Relaxed crystal structures

UFeAl2 (Cmcm), relaxed in r2SCAN:
{"group": "Cmcm", "cell": {"a": 4.278, "b": 8.918, "c": 7.131}, "sites": [["U", "4c", 0, 0.0519, 0.25], ["Fe", "4c", 0, 0.8219, 0.25], ["Al", "8f", 0, 0.3443, 0.051]]}
